Hf3Pd3CuAu2In3 (Imm2)

This crystal was derived from HfPdCuIn (F-43m; itself a constructed crystal) by replacing 66.7% of the Cu by Au in an ordered pattern.

The geometry is from r2SCAN (500 eV cutoff) under symmetry constraints. Values from the machine-learned potential PET-OMAD-S follow a separate relaxation.

Computing times, on virtual CPUs of a shared AMD EPYC server
Method | k-points | One run
r2SCAN | 7×7×7 | 2.5 min on 2 CPUs
PET-OMAD-S | n/a | under 1 s on 1 CPU
One run is the wall time to compute the 12-atom cell from scratch, at fixed geometry with those k-points, plus any analysis of its bands, orbitals and charges, which differs between methods.

The density of states is a broadened average over interpolated bands, and can be 20% or more from the value at the Fermi level itself.

Orthorhombic, Imm2 (No. 44), with a = 4.649 Å, b = 13.944 Å, c = 6.599 Å
Au 4d (0, 0.1679, 0.748)
Cu 2b (1/2, 0, 0.256)
Pd 4d (0, 0.1660, 0.253), 2b (0, 1/2, 0.240)
In 4d (0, 0.3399, 0.507), 2a (0, 0, 0.489)
Hf 4d (0, 0.3350, 0.998), 2a (0, 0, 0.004)

Property | r2SCAN | PET-OMAD-S
Formation energy (eV/atom) | −0.551 | −0.532
Volume per atom (Å³) | 17.82 | 17.49
Density of states within 0.4 eV of E_F (states/eV per atom) | 0.39 | n/a

It has no band gap in r2SCAN.

At 0 K, r2SCAN finds no imaginary vibration at the zone centre, though PBEsol in a DFT program finds a vibration that is very soft or unstable. Its r2SCAN energy of mixing from HfPdCuIn and HfPdAuIn in the F-43m structure is +4 meV/atom.